Relaxed structures: amorphous Co72P20Ta8

A learned potential made each cell by melting and quenching, and DFT then relaxed it at 0 K.

A cell of the glass, with its volume free (Co72P20Ta8), relaxed in r2SCAN:
100
Lattice="10.4311 0 0 0 10.4311 0 0 0 10.4311" pbc="T T T"
Ta 4.185 5.246 0.028
Co 0.752 2.567 0.296
Co 5.054 7.523 0.453
Co 3.686 2.733 0.558
Co 7.802 5.469 0.564
Co 1.372 8.953 0.629
Co 6.648 1.609 0.706
P 4.61 0.642 0.876
P 8.134 0.024 1.111
Ta 8.806 3.06 1.123
Co 7.705 8.159 1.142
Co 6.074 3.88 1.243
Ta 10.165 7.217 1.312
Ta 1.597 4.734 1.523
Co 10.194 0.554 1.603
Co 3.6 9.267 1.613
Co 2.796 6.928 1.691
Co 2.248 0.834 1.755
Co 6.035 6.116 2.01
Co 6.122 10.006 2.125
Co 9.606 4.94 2.444
Co 4.172 4.429 2.523
P 2.798 2.74 2.64
P 5.001 8.092 2.689
Co 4.849 1.859 2.794
Co 0.556 2.66 2.772
P 8.105 6.464 2.768
P 6.946 2.382 2.857
Ta 1.242 9.26 3.083
Co 8.732 9.593 3.139
Co 1.022 6.459 3.508
Co 6.64 4.449 3.635
P 3.103 5.838 3.65
Co 6.944 8.116 3.592
P 9.941 0.92 3.741
Co 4.061 10.174 3.704
Co 8.774 2.852 3.874
Co 3.208 7.941 3.989
Co 6.472 0.26 4.326
Co 2.475 1.32 4.333
Co 2.15 3.997 4.34
P 0.016 4.287 4.301
Co 5.186 6.389 4.29
Co 9.411 7.629 4.268
Co 8.514 5.237 4.709
Ta 4.617 4.038 5.193
Co 0.424 2.287 5.27
Co 6.726 2.499 5.299
P 1.044 7.894 5.28
Co 4.588 1.163 5.439
Co 5.273 8.802 5.353
Co 10.408 9.936 5.445
Co 7.88 9.211 5.474
Co 8.511 1.085 5.631
Co 7.264 6.957 5.624
Co 2.537 9.546 5.734
Co 3.078 6.097 5.826
Co 0.422 5.752 5.864
Co 8.987 3.527 6.374
P 1.602 0.905 6.529
Co 2.819 2.754 6.467
Co 5.261 6.547 6.646
Co 6.664 4.58 6.729
Co 9.56 7.762 6.771
P 8.655 5.746 6.955
Co 6.171 0.16 7.053
P 3.919 8.617 7.09
Co 5.255 2.527 7.198
Co 0.823 3.724 7.258
Co 1.702 7.605 7.311
Co 10.05 1.489 7.412
Co 3.631 0.484 7.541
Co 6.838 8.299 7.499
Co 4.193 4.649 7.74
P 2.153 5.509 7.731
Ta 8.815 9.873 7.813
Ta 7.585 2.157 8.101
Co 0.967 9.826 8.105
Co 0.017 5.805 8.272
Co 3.863 6.964 8.518
Co 1.768 1.793 8.605
P 3.703 2.761 8.747
Co 8.226 4.558 8.776
P 9.967 3.162 8.95
Co 6.143 5.985 8.857
Co 4.931 9.236 8.922
P 0.223 7.901 9.003
Co 5.211 1.191 9.223
Co 5.967 3.645 9.347
Co 8.619 7.07 9.252
Co 2.101 4.154 9.444
Co 7.133 10.151 9.54
P 6.701 7.992 9.656
Co 9.147 1.244 9.84
Co 3.03 0.056 9.894
Co 1.736 6.575 9.923
P 0.856 0.436 10.141
P 3.18 8.253 10.106
Co 9.545 9.306 10.187
Co 10.13 4.965 10.393

A cell of the glass, with its volume free (Co72P20Ta8), relaxed in r2SCAN:
100
Lattice="10.4312 0 0 0 10.4312 0 0 0 10.4312" pbc="T T T"
Co 4.576 1.408 0.117
Co 8.382 9.608 0.094
Ta 6.777 3.458 0.295
Co 9.673 5.573 0.522
Co 0.6 9.958 0.653
Co 5.517 5.853 0.78
Co 1.837 1.648 0.926
Ta 1.441 4.227 1.064
Co 8.226 1.409 1.226
Co 2.926 6.32 1.239
Co 3.157 10.044 1.199
Co 8.544 7.593 1.264
Ta 6.307 10.025 1.431
Co 0.473 7.549 1.643
Co 4.408 8.145 1.68
P 10.355 1.79 1.833
P 4.261 4.596 1.839
Co 9.435 3.762 2.01
P 6.557 7.388 2.019
Co 3.412 2.682 2.119
Co 7.787 5.509 2.24
Co 5.967 1.922 2.324
P 1.627 9.087 2.505
Co 9.28 9.607 2.505
P 4.18 0.79 2.678
P 7.41 3.407 2.884
Co 2.632 4.786 3.221
Co 0.082 5.783 3.153
Co 5.153 6.152 3.234
Co 1.024 3.068 3.411
Co 2.4 7.197 3.4
Co 0.821 0.462 3.456
Co 7.427 0.209 3.576
Co 9.186 1.858 3.613
Co 5.905 8.672 3.659
Ta 8.438 7.453 3.919
Co 3.255 9.597 3.875
Ta 4.815 3.522 4.112
Co 0.326 8.472 4.211
Co 2.814 1.643 4.366
P 4.187 7.691 4.514
Co 5.309 0.694 4.557
Ta 9.196 4.204 4.573
Co 6.827 4.986 4.657
Co 7.03 2.33 4.799
P 1.549 5.658 4.827
Co 3.856 5.749 5.304
Ta 9.286 10.399 5.339
Co 0.408 2.195 5.52
Co 2.535 3.66 5.475
P 6.965 9.362 5.49
Co 6.17 7.051 5.595
Co 10.266 6.472 5.832
Co 2.246 7.8 5.822
Co 1.383 10.263 5.788
P 3.565 0.346 5.96
Co 4.811 9.116 6.002
Co 4.724 2.382 6.313
P 8.155 5.84 6.267
P 8.686 2.13 6.432
P 5.148 4.709 6.635
Co 8.383 8.073 6.577
P 0.136 8.565 6.574
Co 7.016 3.676 6.849
Co 6.78 0.951 6.856
Co 2.027 5.508 6.968
Co 9.514 4.044 7.123
Co 2.416 1.626 7.208
P 1.188 3.445 7.275
Ta 4.147 7.108 7.497
Co 2.854 9.3 7.68
Co 0.003 1.573 7.892
Co 3.493 3.778 7.858
Co 6.794 6.586 7.877
Co 6.318 9.099 7.868
Co 4.606 0.529 8.016
Co 8.568 10.179 8.029
Co 1.182 7.284 8.076
Co 9.287 6.316 8.237
Co 0.671 9.778 8.454
Co 5.623 2.596 8.564
Co 8.098 2.263 8.706
Co 0.627 4.766 8.945
Co 5.397 5.036 8.866
P 8.11 8.098 8.884
Co 2.922 5.646 9.224
Co 1.992 2.732 9.347
P 8.831 4.289 9.253
Co 2.536 0.418 9.454
Co 6.586 0.494 9.456
P 9.591 0.712 9.723
Co 4.502 9.384 9.684
Co 10.121 8.031 9.854
P 4.303 7.173 10.016
Co 2.251 8.375 9.997
Co 7.543 5.834 10.064
Co 10.082 2.739 10.229
Co 4.064 3.633 10.246
Co 6.399 7.987 10.232
P 1.146 6.444 10.255

A cell of the glass, with its volume free (Co72P20Ta8), relaxed in r2SCAN:
100
Lattice="10.4393 0 0 0 10.4393 0 0 0 10.4393" pbc="T T T"
Co 10.021 1.286 0.102
Co 7.973 2.778 0.133
Co 5.392 2.638 0.182
Co 6.459 7.005 0.301
Co 1.391 2.91 0.595
Co 3.174 4.52 0.625
P 0.639 9.629 0.823
P 2.138 6.615 0.855
Co 6.91 0.673 0.963
Co 9.008 9.639 1.041
Co 0.121 7.468 1.283
Co 3.365 1.529 1.443
Co 5.598 8.959 1.437
Co 5.6 4.825 1.476
Co 4.198 6.904 1.516
P 8.29 7.62 1.506
Ta 3.101 9.377 1.539
P 7.727 4.347 1.685
Co 1.133 0.968 1.994
Co 8.921 1.342 2.213
P 4.48 3.114 2.346
Co 1.109 5.067 2.34
Co 6.671 2.641 2.474
P 0.228 2.948 2.468
Co 9.127 5.783 2.503
Co 2.278 7.339 2.947
Co 7.517 9.721 2.855
Ta 5.261 0.602 2.968
Co 3.551 4.96 3.05
Co 6.943 7.486 3.227
Co 2.454 2.695 3.446
Co 8.789 3.367 3.54
Ta 0.271 9.514 3.501
P 5.108 6.32 3.591
Co 4.485 8.438 3.568
Co 2.648 0.248 3.656
Co 6.853 4.952 3.718
Co 0.283 7.028 4.016
Co 7.897 1.037 4.343
Co 0.269 1.641 4.252
P 8.491 6.336 4.43
Co 5.014 3.174 4.469
P 2.029 4.633 4.546
Co 10.296 4.696 4.714
Co 8.736 8.624 4.771
P 7.093 2.963 5.001
Co 3.233 6.593 4.964
Co 2.282 8.716 5.049
Co 6.57 9.46 5.144
P 4.261 9.959 5.069
Co 3.377 1.597 5.497
Co 5.051 5.32 5.621
Co 9.518 0.234 5.716
Co 5.69 1.132 5.73
Co 1.426 0.406 5.881
Co 9.323 2.701 5.915
Co 8.054 4.757 5.945
Co 7 7.139 5.886
Co 1.411 3.027 6.014
P 1.218 6.893 6.084
Co 9.56 6.822 6.209
Co 4.84 8.061 6.365
P 3.944 3.383 6.532
Co 0.348 8.891 6.736
Co 2.633 5.148 6.794
Co 7.692 1.2 6.981
Co 6.143 3.361 6.974
Co 3.736 10.071 7.141
P 6.445 5.491 7.28
Ta 8.385 8.971 7.343
Ta 10.434 4.751 7.395
Co 2.577 7.819 7.472
Co 2.433 1.603 7.778
Co 5.978 9.993 7.795
Ta 10.297 1.419 7.861
Co 4.496 6.234 7.924
Co 8.306 6.203 8.002
Co 4.797 1.645 8.13
Co 8.371 3.585 8.14
P 1.792 9.841 8.098
Co 6.444 7.609 8.346
Co 0.081 7.147 8.602
Co 1.756 3.613 8.729
Co 4.116 3.954 8.673
P 6.79 2.123 8.858
Co 2.401 5.984 9.014
Co 10.269 9.644 9.179
Co 8.135 0.302 9.31
Co 6.457 4.673 9.357
Ta 4.231 8.364 9.35
P 10.023 3.315 9.628
Co 8.502 8.069 9.696
P 3.318 2.188 9.805
Co 1.797 8.287 9.9
P 6.588 9.309 9.899
Co 1.984 0.462 10.029
P 4.702 5.789 10.072
Co 4.715 0.235 10.275
Ta 8.809 5.56 10.254
Co 0.715 5.162 10.369

A cell of the glass, with its volume free (Co72P20Ta8), relaxed in r2SCAN:
100
Lattice="10.4258 0 0 0 10.4258 0 0 0 10.4258" pbc="T T T"
Co 5.815 4.303 0.005
P 3.252 1.378 0.207
Co 1.111 8.376 0.155
P 4.795 8.633 0.23
P 9.374 10.09 0.16
Co 0.981 0.339 0.406
Co 7.419 0.759 0.562
Co 5.536 2.065 0.831
Co 3.589 3.676 0.819
Co 8.795 8.094 0.863
Ta 2.99 6.565 1.081
Co 3.135 9.679 1.081
Co 7.678 3.15 1.166
Co 8.207 5.577 1.172
Co 1.502 2.432 1.331
Co 10.002 3.983 1.452
P 5.409 5.6 1.662
Co 5.549 10.207 1.823
Co 6.317 7.665 1.921
Co 1.746 4.754 2.086
Co 0.023 6.707 2.082
Ta 9.582 1.412 2.262
Co 3.758 1.543 2.279
P 1.659 8.442 2.308
Co 7.75 9.642 2.264
Co 5.417 3.537 2.555
Co 1.52 0.43 2.709
Co 7.126 1.615 2.84
Co 10.106 9.236 2.817
P 8.354 7.34 2.86
Co 3.871 8.056 2.992
P 2.941 3.3 3.148
Co 8.631 3.92 3.398
Co 3.971 5.397 3.378
Co 6.801 5.601 3.383
P 3.917 10.175 3.417
Co 0.697 2.872 3.634
P 0.284 5.055 3.656
Co 1.892 6.648 3.655
P 5.465 7.112 4.115
Co 5.965 9.265 4.062
Co 5.523 1.212 4.408
P 6.488 3.491 4.419
Co 8.273 10.193 4.377
Co 2.724 1.272 4.545
Co 9.171 6.236 4.507
Co 1.959 8.983 4.545
Co 0.117 0.562 4.624
Co 4.272 3.207 4.908
Ta 8.53 2.113 5.128
Co 2.197 4.544 5.145
Co 10.122 8.5 5.13
Co 3.531 6.963 5.297
Co 7.806 8.084 5.293
Co 10.112 4.148 5.6
Co 5.349 5.296 5.623
P 1.247 2.392 5.69
Co 7.706 4.777 5.741
Co 1.002 6.634 5.887
Ta 4.028 9.934 5.933
Co 5.613 7.973 6.131
Co 6.671 10.333 6.334
Co 1.419 10.403 6.489
Co 6.032 2.603 6.638
Co 9.18 9.973 6.727
Co 3.088 1.831 6.972
Co 3.894 4.047 7.1
P 6.811 6.323 7.104
Co 2.671 8.21 7.057
Co 10.297 1.846 7.191
P 2.661 5.896 7.15
Ta 9.29 6.29 7.175
P 0.515 8.512 7.28
P 8.088 1.522 7.451
Co 8.604 3.663 7.613
Ta 1.015 4.086 7.704
Co 4.629 6.513 7.713
Co 7.473 8.346 7.661
P 5.049 0.873 7.761
Co 6.064 4.559 8.123
Co 5.166 8.899 8.233
Co 0.204 0.029 8.632
Co 1.109 6.717 8.567
Ta 2.703 10.17 8.755
Co 9.453 8.373 8.9
Co 7.927 10.375 8.858
Co 4.458 2.733 9.01
Co 6.862 2.287 9.138
Co 1.782 2.177 9.2
Co 3.267 5.025 9.25
Co 3.225 7.722 9.348
Co 9.872 4.894 9.445
Co 7.756 6.491 9.372
P 7.865 4.233 9.637
Co 5.158 0.28 9.839
Ta 9.681 2.227 9.776
Co 5.289 6.602 10.043
Co 6.879 8.695 10.137
P 1.4 4.192 10.329
P 10.112 6.736 10.314
